Relaxed structures from a DFT study of Ti on Si's site at the C core of the basal 90° Shockley partial in SiC (P63mc)

They can include metastable forms and reference structures, such as a clean host or a free molecule. Learned potentials proposed many of the starting structures, and made any amorphous part.

The defect in the dipole's cell (C448Si447Ti, charge -1, net moment 1 μB), relaxed in r2SCAN:
896
Lattice="19.5527 -20.1928 -1.5565 17.7566 20.1928 1.5522 0 0 12.3107" pbc="T T T"
Si 8.969 -2.382 -0.173
C 8.89 -5.506 -0.058
C 17.578 -17.966 -0.019
Si 19.375 -17.345 -0.017
C 19.455 -15.45 -0.016
Si 15.941 -14.796 -0.014
Si 21.248 -14.828 -0.018
C 15.97 -12.905 -0.013
C 21.284 -12.921 -0.016
Si 14.207 -12.276 -0.012
Si 19.514 -12.289 -0.014
Si 24.853 -12.309 -0.02
C 14.205 -10.403 -0.012
C 19.521 -10.395 -0.012
C 24.866 -10.394 -0.015
Si 12.43 -9.791 -0.013
Si 17.743 -9.766 -0.011
Si 23.084 -9.755 -0.013
Si 28.433 -9.759 -0.016
C 12.413 -7.919 -0.017
C 17.721 -7.873 -0.009
C 23.076 -7.842 -0.01
C 28.442 -7.829 -0.01
Si 8.883 -7.352 -0.032
Si 14.171 -7.283 -0.01
Si 19.49 -7.241 -0.009
Si 24.858 -7.197 -0.009
Si 30.234 -7.205 -0.018
C 14.131 -5.407 -0.006
C 19.436 -5.35 -0.007
C 24.828 -5.284 -0.003
C 30.259 -5.287 -0.022
Si 10.643 -4.885 -0.014
Si 5.41 -4.793 -0.014
Si 15.874 -4.748 -0.004
Si 21.201 -4.706 -0.008
Si 32.08 -4.689 -0.014
Si 26.618 -4.617 0.03
C 10.653 -3.055 -0.002
C 5.486 -2.891 -0.005
C 15.775 -2.857 0.003
C 21.086 -2.81 -0.01
C 32.16 -2.784 -0.019
Si 13.989 -2.253 0.006
Si 3.746 -2.25 0
Si 19.266 -2.198 -0.004
Si 24.641 -2.115 0.012
Si 30.374 -2.107 -0.031
C 3.873 -0.413 0.025
C 13.787 -0.366 0.029
C 19.057 -0.312 -0.001
C 36.002 -0.305 -0.011
C 26.562 -2.683 0.091
Si 11.989 0.229 0.076
Ti 5.898 0.155 0.254
Si 27.168 0.538 0.37
Si 9.4 0.197 1.23
C 8.096 -3.038 1.385
Si 25.078 0.535 1.404
C 8.964 2.094 1.418
C 20.229 -17.98 1.527
C 22.121 -15.464 1.524
C 16.806 -15.432 1.523
Si 18.586 -14.81 1.522
Si 23.921 -14.847 1.517
C 13.326 -12.883 1.527
C 18.623 -12.912 1.524
C 23.952 -12.931 1.522
Si 16.858 -12.282 1.525
Si 22.179 -12.295 1.523
C 11.549 -10.412 1.527
C 16.86 -10.398 1.526
C 22.19 -10.391 1.525
C 27.54 -10.405 1.522
Si 9.773 -9.808 1.525
Si 15.085 -9.777 1.527
Si 20.409 -9.762 1.527
Si 25.76 -9.753 1.524
C 9.765 -7.945 1.514
C 15.063 -7.894 1.527
C 20.391 -7.861 1.53
C 25.762 -7.829 1.529
Si 11.53 -7.327 1.528
Si 16.824 -7.257 1.53
Si 22.167 -7.225 1.529
Si 27.548 -7.186 1.534
C 6.259 -5.454 1.519
C 11.512 -5.469 1.532
C 16.773 -5.371 1.534
C 22.118 -5.329 1.532
C 27.556 -5.266 1.546
Si 8.036 -4.879 1.467
Si 13.243 -4.788 1.532
Si 18.527 -4.726 1.533
Si 23.891 -4.675 1.533
Si 29.383 -4.655 1.531
C 2.876 -2.888 1.546
C 13.173 -2.898 1.545
C 18.413 -2.833 1.536
C 23.775 -2.78 1.536
C 29.452 -2.758 1.531
Si 11.4 -2.312 1.533
Si 16.61 -2.217 1.544
Si 21.938 -2.175 1.533
Si 33.115 -2.173 1.524
C 21.692 -0.292 1.531
C 33.356 -0.281 1.497
Si 3.137 0.297 1.539
Si 19.893 0.328 1.542
Si 35.159 0.335 1.52
Si 29.924 0.395 1.522
C 3.354 2.193 1.536
C 19.725 2.221 1.543
Si 5.199 2.783 1.511
Si 10.747 2.754 1.518
Si 16.152 2.821 1.547
Si 21.468 2.865 1.54
Si 31.858 2.893 1.541
C 5.247 4.709 1.54
C 10.69 4.661 1.532
C 16.068 4.712 1.543
C 21.396 4.749 1.545
C 31.921 4.78 1.541
Si 7.057 5.309 1.506
Si 12.468 5.314 1.541
Si 17.837 5.355 1.543
Si 28.426 5.458 1.547
C 7.079 7.236 1.527
C 12.445 7.227 1.541
C 17.798 7.25 1.543
C 23.118 7.282 1.548
C 28.425 7.322 1.543
Si 10.656 7.857 1.538
Si 16.012 7.869 1.543
Si 21.341 7.888 1.545
Si 26.651 7.916 1.549
C 10.659 9.776 1.542
C 16.006 9.764 1.543
C 21.329 9.765 1.543
C 26.643 9.776 1.54
Si 14.229 10.402 1.543
Si 19.558 10.397 1.543
Si 24.867 10.385 1.541
C 14.25 12.308 1.545
C 19.572 12.287 1.543
C 24.866 12.251 1.536
Si 16.039 12.929 1.545
Si 21.349 12.903 1.542
C 16.093 14.822 1.546
C 21.39 14.784 1.542
Si 17.891 15.449 1.546
C 18 17.343 1.55
Si 16.254 17.994 1.548
Si 6.406 -2.352 1.552
Si 27.66 -2.092 1.606
C 11.167 -0.423 1.596
C 1.318 -0.319 1.558
C 16.393 -0.331 1.56
Si 14.569 0.284 1.586
C 14.383 2.177 1.552
C 30.081 2.288 1.556
C 24.91 2.387 1.551
Si 26.662 2.991 1.601
C 26.664 4.846 1.573
Si 23.146 5.404 1.551
C 28.153 -0.239 1.736
C 6.921 -0.556 1.893
C 8.37 -0.567 2.569
Si 8.845 -2.38 2.937
C 8.884 -5.486 3.029
Si 24.682 -2.119 3.044
C 24.409 -0.236 3.001
C 30.816 -0.249 3.013
Si 22.553 0.36 3.05
Si 32.561 0.361 3.049
Si 7.941 2.719 2.974
C 7.957 4.645 3.027
C 17.572 -17.963 3.061
Si 19.368 -17.341 3.062
C 19.452 -15.447 3.062
Si 15.95 -14.783 3.063
Si 21.244 -14.824 3.06
C 15.977 -12.897 3.065
C 21.281 -12.919 3.062
Si 14.209 -12.278 3.067
Si 19.512 -12.289 3.064
Si 24.854 -12.31 3.057
C 14.207 -10.405 3.067
C 19.52 -10.395 3.066
C 24.867 -10.395 3.063
Si 12.432 -9.796 3.066
Si 17.742 -9.767 3.067
Si 23.085 -9.756 3.064
Si 28.432 -9.759 3.064
C 12.419 -7.929 3.062
C 17.719 -7.874 3.069
C 23.076 -7.843 3.067
C 28.442 -7.828 3.073
Si 8.884 -7.342 3.05
Si 14.173 -7.284 3.066
Si 19.489 -7.242 3.069
Si 24.858 -7.198 3.068
Si 30.234 -7.205 3.075
C 14.134 -5.408 3.068
C 19.435 -5.352 3.072
C 24.831 -5.287 3.069
C 30.261 -5.288 3.083
Si 5.41 -4.818 3.069
Si 10.627 -4.841 3.057
Si 15.874 -4.747 3.073
Si 21.199 -4.708 3.071
Si 32.087 -4.697 3.072
Si 26.621 -4.62 3.075
C 10.601 -2.956 3.069
C 5.499 -2.946 3.08
C 15.773 -2.854 3.081
C 21.08 -2.815 3.071
C 32.179 -2.802 3.076
C 26.57 -2.687 3.078
Si 3.791 -2.248 3.07
Si 13.981 -2.249 3.09
Si 19.263 -2.199 3.075
Si 30.411 -2.111 3.068
C 3.992 -0.35 3.083
C 13.703 -0.367 3.145
C 19.046 -0.315 3.074
C 35.989 -0.302 3.074
Si 0.494 0.322 3.09
Si 17.247 0.311 3.088
C 6.076 2.146 3.068
C 11.664 2.119 3.091
C 17.071 2.204 3.084
C 22.354 2.247 3.082
C 32.708 2.255 3.073
C 27.525 2.377 3.147
Si 2.492 2.829 3.076
Si 13.451 2.781 3.092
Si 18.824 2.843 3.08
Si 24.07 2.93 3.101
Si 34.486 2.87 3.072
Si 29.276 2.999 3.091
C 13.379 4.681 3.082
C 18.741 4.73 3.081
C 24.03 4.801 3.101
C 29.299 4.851 3.081
Si 9.758 5.279 3.064
Si 15.156 5.334 3.083
Si 20.5 5.374 3.083
Si 25.782 5.445 3.107
Si 31.07 5.436 3.08
C 9.759 7.211 3.075
C 15.123 7.238 3.082
C 20.463 7.262 3.083
C 25.769 7.31 3.091
Si 7.978 7.864 3.068
Si 13.333 7.86 3.082
Si 18.683 7.878 3.082
Si 23.994 7.904 3.086
Si 29.311 7.918 3.082
C 13.332 9.768 3.083
C 18.672 9.764 3.081
C 23.983 9.769 3.081
Si 11.553 10.42 3.081
Si 16.898 10.398 3.082
Si 22.211 10.392 3.081
C 11.568 12.345 3.084
C 16.917 12.295 3.083
C 22.218 12.27 3.08
Si 18.698 12.917 3.083
Si 23.991 12.872 3.075
Si 13.366 12.951 3.083
C 18.749 14.802 3.085
C 13.41 14.851 3.083
Si 20.535 15.423 3.087
Si 15.221 15.467 3.085
C 15.324 17.364 3.085
Si 18.905 17.979 3.094
Si 11.821 0.218 3.192
Si 5.798 0.258 3.154
Si 27.874 0.565 3.442
Si 8.37 0.204 4.335
C 8.065 -3.014 4.513
Si 29.967 0.541 4.47
C 8.803 2.08 4.509
C 20.229 -17.978 4.599
Si 22.039 -17.36 4.6
C 22.118 -15.462 4.597
C 16.803 -15.434 4.602
Si 18.585 -14.81 4.602
Si 23.919 -14.846 4.592
C 13.323 -12.89 4.606
C 18.622 -12.912 4.603
C 23.953 -12.933 4.595
Si 16.857 -12.282 4.605
Si 22.178 -12.295 4.6
C 11.55 -10.412 4.605
C 16.86 -10.397 4.606
C 22.19 -10.392 4.603
C 27.539 -10.407 4.599
Si 9.774 -9.81 4.601
Si 15.085 -9.775 4.606
Si 20.409 -9.761 4.604
Si 25.761 -9.752 4.602
C 9.767 -7.949 4.589
C 15.062 -7.892 4.607
C 20.393 -7.859 4.607
C 25.761 -7.827 4.607
Si 11.53 -7.326 4.595
Si 16.824 -7.256 4.608
Si 22.17 -7.222 4.607
Si 27.544 -7.177 4.612
C 6.259 -5.466 4.601
C 11.512 -5.465 4.591
C 16.772 -5.371 4.612
C 22.125 -5.324 4.609
C 27.533 -5.242 4.625
Si 8.023 -4.871 4.566
Si 13.25 -4.8 4.609
Si 18.526 -4.726 4.611
Si 23.903 -4.668 4.607
Si 29.338 -4.604 4.608
C 2.892 -2.865 4.614
C 13.19 -2.92 4.621
C 18.412 -2.834 4.615
C 23.809 -2.765 4.599
C 29.334 -2.63 4.603
Si 11.422 -2.37 4.638
Si 6.383 -2.294 4.611
Si 16.612 -2.217 4.62
Si 21.949 -2.172 4.603
Si 33.125 -2.174 4.606
C 1.362 -0.317 4.629
C 16.408 -0.331 4.627
C 21.693 -0.293 4.58
C 33.354 -0.282 4.604
Si 3.191 0.298 4.646
Si 14.597 0.286 4.645
Si 19.891 0.328 4.603
Si 35.153 0.338 4.613
Si 25.118 0.387 4.6
C 3.369 2.191 4.622
C 14.4 2.18 4.626
C 19.72 2.22 4.618
C 24.957 2.285 4.633
C 30.139 2.391 4.619
Si 10.683 2.683 4.602
Si 5.206 2.788 4.62
Si 16.161 2.824 4.623
Si 21.462 2.865 4.618
Si 31.891 2.936 4.614
C 10.657 4.621 4.611
C 5.254 4.695 4.614
C 16.073 4.714 4.621
C 21.393 4.751 4.621
C 26.662 4.833 4.649
C 31.94 4.809 4.616
Si 7.063 5.294 4.586
Si 12.451 5.295 4.617
Si 17.84 5.356 4.621
Si 23.14 5.417 4.627
Si 28.426 5.447 4.63
C 7.08 7.226 4.604
C 12.436 7.216 4.618
C 17.8 7.251 4.621
C 23.115 7.29 4.625
C 28.426 7.315 4.623
Si 10.652 7.855 4.614
Si 16.014 7.87 4.62
Si 21.339 7.891 4.622
Si 26.651 7.914 4.627
C 10.658 9.775 4.618
C 16.007 9.765 4.621
C 21.327 9.766 4.62
C 26.644 9.773 4.618
Si 14.229 10.404 4.62
Si 19.557 10.396 4.621
Si 24.868 10.385 4.618
C 14.25 12.311 4.622
C 19.571 12.284 4.621
C 24.868 12.254 4.613
Si 16.04 12.93 4.622
Si 21.347 12.897 4.621
C 16.093 14.823 4.623
C 21.39 14.773 4.622
Si 17.89 15.451 4.624
C 17.996 17.346 4.63
Si 16.249 17.995 4.627
Si 27.379 -2.064 4.673
C 6.61 -0.398 4.701
Si 26.668 2.973 4.675
C 11.032 -0.54 4.848
C 26.892 -0.232 4.798
C 9.498 -0.556 5.553
Si 8.977 -2.387 5.989
C 17.576 -17.964 6.135
Si 19.372 -17.342 6.139
C 19.454 -15.448 6.139
Si 15.94 -14.796 6.141
Si 21.245 -14.825 6.139
C 15.97 -12.905 6.142
C 21.283 -12.92 6.139
Si 14.207 -12.276 6.143
Si 19.513 -12.289 6.141
Si 24.852 -12.307 6.134
C 14.205 -10.403 6.144
C 19.521 -10.395 6.143
C 24.866 -10.394 6.14
Si 12.43 -9.792 6.144
Si 17.743 -9.766 6.144
Si 23.084 -9.755 6.142
Si 28.433 -9.759 6.139
C 12.413 -7.919 6.141
C 17.721 -7.873 6.146
C 23.076 -7.842 6.145
C 28.442 -7.829 6.146
Si 8.884 -7.355 6.125
Si 14.171 -7.284 6.147
Si 19.49 -7.241 6.146
Si 24.858 -7.197 6.146
Si 30.234 -7.205 6.137
C 8.892 -5.508 6.101
C 19.436 -5.35 6.149
C 30.259 -5.287 6.133
Si 10.646 -4.889 6.143
Si 5.41 -4.81 6.136
Si 21.201 -4.706 6.147
Si 32.08 -4.689 6.142
C 5.492 -2.927 6.136
C 21.086 -2.81 6.145
C 32.159 -2.784 6.136
Si 30.372 -2.107 6.124
C 24.232 -0.261 6.104
C 36.007 -0.304 6.141
C 30.636 -0.216 6.077
Si 22.489 0.351 6.13
Si 32.491 0.372 6.121
C 11.693 2.121 6.146
Si 7.953 2.724 6.091
C 7.959 4.649 6.126
Si 9.759 5.283 6.145
Si 7.977 7.864 6.146
C 14.132 -5.407 6.152
C 24.828 -5.284 6.152
Si 15.875 -4.749 6.152
Si 26.618 -4.617 6.186
C 10.658 -3.06 6.157
C 15.777 -2.858 6.16
C 26.562 -2.683 6.246
Si 13.992 -2.254 6.165
Si 3.792 -2.236 6.159
Si 19.266 -2.198 6.152
Si 24.641 -2.115 6.167
C 13.79 -0.367 6.188
C 4.055 -0.344 6.211
C 19.057 -0.312 6.154
Si 11.994 0.228 6.235
Si 0.5 0.323 6.155
Si 17.242 0.311 6.169
C 6.099 2.146 6.178
C 17.069 2.203 6.164
C 22.345 2.246 6.152
C 32.696 2.257 6.152
C 27.513 2.354 6.226
Si 13.465 2.794 6.156
Si 18.825 2.841 6.16
Si 24.065 2.934 6.155
Si 29.268 2.947 6.174
Si 34.48 2.868 6.153
C 13.384 4.688 6.157
C 18.741 4.728 6.16
C 24.027 4.802 6.159
C 29.293 4.82 6.168
Si 15.16 5.338 6.157
Si 20.5 5.373 6.161
Si 25.782 5.442 6.181
Si 31.064 5.424 6.158
C 9.759 7.213 6.152
C 15.124 7.24 6.158
C 20.463 7.261 6.161
C 25.769 7.309 6.168
Si 13.334 7.859 6.156
Si 18.683 7.878 6.16
Si 23.994 7.903 6.164
Si 29.311 7.919 6.16
C 13.334 9.766 6.157
C 18.672 9.764 6.16
C 23.984 9.768 6.158
Si 11.555 10.415 6.158
Si 16.898 10.399 6.16
Si 22.211 10.39 6.159
C 11.574 12.333 6.162
C 16.918 12.297 6.16
C 22.218 12.267 6.158
Si 13.368 12.949 6.163
Si 18.7 12.919 6.16
Si 23.992 12.865 6.155
C 13.415 14.848 6.165
C 18.753 14.807 6.161
Si 20.541 15.431 6.16
Si 15.223 15.466 6.163
C 15.329 17.363 6.166
Si 18.914 17.981 6.167
Si 5.938 0.248 6.277
Si 27.168 0.538 6.525
Si 9.415 0.205 7.368
C 8.071 -3.032 7.529
Si 8.028 -4.877 7.62
C 33.353 -0.281 7.649
Si 25.078 0.535 7.559
C 8.973 2.099 7.569
C 20.228 -17.979 7.678
C 22.119 -15.464 7.678
C 16.806 -15.433 7.679
Si 18.586 -14.81 7.678
Si 23.921 -14.846 7.674
C 13.326 -12.883 7.683
C 18.623 -12.912 7.68
C 23.952 -12.931 7.673
Si 16.858 -12.282 7.68
Si 22.179 -12.294 7.678
C 11.549 -10.412 7.683
C 16.86 -10.398 7.682
C 22.19 -10.391 7.681
C 27.54 -10.405 7.677
Si 9.773 -9.808 7.682
Si 15.085 -9.777 7.683
Si 20.409 -9.762 7.682
Si 25.76 -9.753 7.679
C 9.765 -7.944 7.671
C 15.064 -7.894 7.684
C 20.391 -7.861 7.685
C 25.762 -7.829 7.684
Si 11.53 -7.326 7.686
Si 16.825 -7.257 7.686
Si 22.167 -7.225 7.685
Si 27.548 -7.186 7.689
C 6.256 -5.458 7.673
C 11.51 -5.466 7.691
C 16.774 -5.371 7.69
C 22.118 -5.329 7.687
C 27.556 -5.266 7.701
Si 13.242 -4.787 7.69
Si 18.527 -4.726 7.689
Si 23.891 -4.675 7.689
Si 29.383 -4.655 7.686
C 2.885 -2.873 7.688
C 13.171 -2.897 7.703
C 18.414 -2.833 7.692
C 23.775 -2.78 7.691
C 29.452 -2.758 7.687
Si 6.372 -2.352 7.681
Si 11.398 -2.31 7.691
Si 16.611 -2.216 7.7
Si 21.938 -2.174 7.689
Si 33.114 -2.173 7.678
C 1.336 -0.317 7.693
C 16.395 -0.331 7.717
C 21.693 -0.292 7.686
Si 3.147 0.302 7.708
Si 14.572 0.285 7.744
Si 19.893 0.328 7.697
Si 35.155 0.337 7.67
Si 29.924 0.395 7.678
C 3.352 2.196 7.695
C 14.385 2.178 7.708
C 19.725 2.221 7.698
C 30.081 2.288 7.712
C 24.91 2.387 7.707
Si 5.183 2.802 7.693
Si 10.753 2.758 7.673
Si 16.154 2.821 7.703
Si 21.468 2.865 7.696
Si 31.857 2.893 7.696
C 5.247 4.705 7.685
C 10.69 4.662 7.687
C 16.069 4.712 7.698
C 21.396 4.749 7.701
C 26.664 4.846 7.729
C 31.92 4.78 7.696
Si 7.056 5.309 7.664
Si 12.469 5.316 7.696
Si 17.838 5.355 7.698
Si 23.147 5.404 7.707
Si 28.426 5.458 7.703
C 7.077 7.234 7.681
C 12.445 7.228 7.696
C 17.799 7.25 7.698
C 23.119 7.282 7.703
C 28.426 7.321 7.698
Si 10.654 7.855 7.693
Si 16.013 7.87 7.698
Si 21.341 7.887 7.7
Si 26.651 7.915 7.704
C 10.658 9.774 7.696
C 16.007 9.764 7.698
C 21.329 9.763 7.698
C 26.644 9.775 7.696
Si 14.229 10.402 7.698
Si 19.558 10.396 7.698
Si 24.867 10.383 7.697
C 24.867 12.248 7.693
C 14.251 12.309 7.7
C 19.572 12.285 7.698
Si 16.04 12.93 7.7
Si 21.348 12.899 7.696
C 16.094 14.823 7.701
C 21.39 14.779 7.696
Si 17.892 15.45 7.701
C 18.002 17.345 7.703
Si 16.255 17.995 7.701
Si 27.66 -2.092 7.762
C 11.167 -0.42 7.761
Si 26.662 2.991 7.757
C 6.752 -0.517 7.889
C 28.153 -0.239 7.892
C 8.28 -0.524 8.619
Si 8.803 -2.35 9.07
Si 7.941 2.719 9.127
C 17.573 -17.965 9.216
Si 19.369 -17.345 9.218
C 19.453 -15.449 9.217
Si 15.951 -14.783 9.219
Si 21.246 -14.824 9.217
C 15.977 -12.898 9.221
C 21.282 -12.919 9.217
Si 14.209 -12.278 9.223
Si 19.513 -12.289 9.219
Si 24.855 -12.311 9.212
C 14.207 -10.405 9.223
C 19.52 -10.395 9.221
C 24.867 -10.395 9.218
Si 12.432 -9.795 9.221
Si 17.742 -9.767 9.222
Si 23.085 -9.756 9.22
Si 28.433 -9.758 9.219
C 12.419 -7.928 9.218
C 17.72 -7.874 9.224
C 23.076 -7.843 9.223
C 28.441 -7.828 9.228
Si 8.882 -7.338 9.205
Si 14.173 -7.284 9.221
Si 19.489 -7.242 9.224
Si 24.858 -7.199 9.223
Si 30.234 -7.205 9.23
C 8.878 -5.48 9.183
C 14.134 -5.407 9.224
C 19.435 -5.352 9.227
C 24.831 -5.287 9.224
C 30.261 -5.288 9.238
Si 5.407 -4.814 9.221
Si 10.616 -4.829 9.211
Si 15.874 -4.746 9.229
Si 21.199 -4.708 9.226
Si 32.087 -4.697 9.227
Si 26.621 -4.62 9.23
C 5.49 -2.941 9.225
C 10.573 -2.936 9.219
C 15.772 -2.853 9.237
C 21.08 -2.815 9.227
C 32.18 -2.802 9.231
C 26.57 -2.687 9.233
Si 3.779 -2.247 9.229
Si 13.98 -2.247 9.246
Si 19.264 -2.199 9.231
Si 24.682 -2.119 9.2
Si 30.411 -2.111 9.223
C 3.958 -0.352 9.245
C 19.047 -0.315 9.23
C 35.984 -0.302 9.217
C 24.409 -0.236 9.156
C 30.816 -0.249 9.168
Si 0.486 0.321 9.231
Si 17.248 0.311 9.244
Si 22.553 0.36 9.205
Si 32.561 0.36 9.203
C 6.069 2.139 9.208
C 11.666 2.123 9.245
C 17.071 2.205 9.239
C 22.354 2.247 9.237
C 32.709 2.255 9.228
Si 2.492 2.828 9.243
Si 13.453 2.783 9.248
Si 18.825 2.844 9.235
Si 34.486 2.87 9.227
Si 29.276 2.999 9.247
C 7.956 4.647 9.181
C 13.379 4.682 9.237
C 18.741 4.73 9.237
C 29.299 4.851 9.237
Si 9.758 5.28 9.222
Si 15.157 5.335 9.238
Si 20.5 5.374 9.238
Si 31.071 5.436 9.235
C 9.759 7.212 9.231
C 15.123 7.239 9.237
C 20.463 7.262 9.238
C 25.769 7.31 9.247
Si 7.978 7.865 9.225
Si 13.333 7.861 9.237
Si 18.683 7.878 9.237
Si 23.994 7.904 9.242
Si 29.31 7.918 9.238
C 13.332 9.768 9.237
C 18.672 9.764 9.237
C 23.984 9.769 9.237
Si 11.553 10.421 9.235
Si 16.898 10.399 9.237
Si 22.211 10.39 9.236
C 11.568 12.345 9.239
C 16.918 12.296 9.238
C 22.217 12.268 9.234
Si 18.7 12.918 9.238
Si 23.99 12.869 9.231
Si 13.366 12.952 9.238
C 18.752 14.806 9.238
C 13.41 14.851 9.238
Si 20.539 15.428 9.237
Si 15.221 15.467 9.239
C 15.323 17.364 9.237
Si 18.909 17.98 9.242
C 13.704 -0.365 9.301
Si 5.757 0.246 9.277
C 27.525 2.377 9.303
Si 24.07 2.93 9.257
C 24.03 4.801 9.256
Si 25.782 5.445 9.262
Si 11.821 0.222 9.354
Si 27.874 0.565 9.598
Si 8.316 0.221 10.458
Si 29.968 0.54 10.626
Si 23.924 -14.851 10.75
C 9.766 -7.946 10.743
Si 11.528 -7.322 10.748
C 11.508 -5.459 10.742
Si 8.018 -4.86 10.718
C 8.052 -3.002 10.662
C 21.693 -0.292 10.736
C 8.803 2.087 10.656
Si 7.065 5.297 10.745
C 20.229 -17.982 10.754
C 22.121 -15.463 10.752
C 16.804 -15.435 10.758
Si 18.586 -14.812 10.758
C 13.322 -12.89 10.761
C 18.623 -12.913 10.758
C 23.954 -12.933 10.751
Si 16.858 -12.282 10.76
Si 22.18 -12.296 10.755
C 11.55 -10.412 10.76
C 16.86 -10.398 10.762
C 22.191 -10.392 10.758
C 27.54 -10.405 10.754
Si 9.773 -9.808 10.756
Si 15.085 -9.775 10.761
Si 20.41 -9.761 10.76
Si 25.76 -9.752 10.757
C 15.063 -7.892 10.761
C 20.393 -7.859 10.762
C 25.76 -7.827 10.762
Si 16.824 -7.256 10.763
Si 22.17 -7.222 10.762
Si 27.544 -7.177 10.768
C 6.254 -5.455 10.758
C 16.773 -5.371 10.767
C 22.125 -5.324 10.764
C 27.533 -5.242 10.78
Si 13.247 -4.797 10.763
Si 18.526 -4.726 10.767
Si 23.903 -4.668 10.762
Si 29.338 -4.604 10.763
C 2.877 -2.887 10.758
C 13.181 -2.917 10.773
C 18.412 -2.833 10.77
C 23.809 -2.765 10.754
C 29.335 -2.63 10.759
Si 11.411 -2.361 10.789
Si 6.369 -2.273 10.757
Si 16.612 -2.217 10.775
Si 21.95 -2.172 10.759
Si 33.126 -2.174 10.761
Si 27.379 -2.064 10.828
C 6.581 -0.409 10.759
C 1.321 -0.32 10.765
C 16.409 -0.331 10.782
C 33.355 -0.282 10.758
Si 3.144 0.287 10.802
Si 14.597 0.287 10.8
Si 19.892 0.328 10.759
Si 35.156 0.336 10.766
Si 25.118 0.387 10.755
C 3.37 2.185 10.78
C 14.4 2.181 10.781
C 19.72 2.22 10.773
C 24.957 2.285 10.788
C 30.14 2.391 10.775
Si 10.678 2.684 10.755
Si 5.223 2.784 10.787
Si 16.161 2.825 10.778
Si 21.462 2.865 10.773
Si 31.892 2.936 10.77
Si 26.668 2.973 10.83
C 10.658 4.624 10.766
C 5.254 4.702 10.759
C 16.073 4.714 10.776
C 21.393 4.751 10.777
C 26.662 4.833 10.804
C 31.94 4.808 10.772
Si 12.452 5.296 10.772
Si 17.84 5.356 10.776
Si 23.14 5.417 10.783
Si 28.426 5.447 10.786
C 7.082 7.229 10.759
C 12.438 7.217 10.773
C 17.8 7.251 10.776
C 23.114 7.29 10.78
C 28.425 7.315 10.779
Si 10.654 7.858 10.77
Si 16.014 7.87 10.775
Si 21.339 7.891 10.778
Si 26.651 7.915 10.783
C 10.659 9.777 10.772
C 16.007 9.765 10.775
C 21.327 9.766 10.776
C 26.643 9.774 10.773
Si 14.229 10.405 10.775
Si 19.557 10.396 10.776
Si 24.868 10.387 10.775
C 14.25 12.311 10.777
C 19.57 12.284 10.776
C 24.866 12.256 10.771
Si 16.039 12.93 10.777
Si 21.347 12.897 10.773
C 16.092 14.823 10.777
C 21.388 14.773 10.772
Si 17.889 15.45 10.777
C 17.995 17.345 10.777
Si 16.248 17.995 10.777
C 11.019 -0.533 11
C 26.892 -0.232 10.954
C 9.47 -0.552 11.68
C 30.639 -0.216 12.232
Si 7.948 2.745 12.238
C 24.232 -0.261 12.259
Si 0.496 0.317 12.313
Si 17.242 0.311 12.324
Si 22.489 0.351 12.285
Si 32.495 0.371 12.277
C 11.69 2.122 12.3
C 6.14 2.244 12.317
C 17.069 2.204 12.32
C 22.345 2.246 12.308
C 32.697 2.256 12.307
Si 2.49 2.829 12.312
Si 13.462 2.794 12.311
Si 18.824 2.841 12.315
Si 24.065 2.934 12.31
Si 29.268 2.947 12.329
Si 34.482 2.866 12.309
C 7.977 4.671 12.281
C 13.383 4.689 12.312
C 18.741 4.729 12.315
C 24.027 4.803 12.314
C 29.293 4.82 12.323
Si 9.763 5.293 12.301
Si 15.159 5.338 12.313
Si 20.5 5.373 12.316
Si 25.782 5.443 12.336
Si 31.064 5.424 12.313
C 9.765 7.221 12.307
C 15.124 7.24 12.313
C 20.463 7.261 12.316
C 25.769 7.309 12.323
Si 7.979 7.864 12.302
Si 13.334 7.859 12.311
Si 18.683 7.878 12.316
Si 23.993 7.904 12.319
Si 29.311 7.919 12.315
C 13.334 9.766 12.313
C 18.672 9.764 12.315
C 23.983 9.769 12.314
Si 11.555 10.416 12.313
Si 16.897 10.398 12.315
Si 22.211 10.392 12.314
C 11.574 12.334 12.317
C 16.916 12.295 12.316
C 22.217 12.27 12.313
Si 13.368 12.949 12.318
Si 18.698 12.917 12.315
Si 23.99 12.873 12.312
C 13.416 14.848 12.32
C 18.748 14.802 12.316
Si 20.534 15.424 12.311
Si 15.224 15.466 12.318
C 15.331 17.363 12.32
Si 18.905 17.979 12.318
C 27.513 2.354 12.382
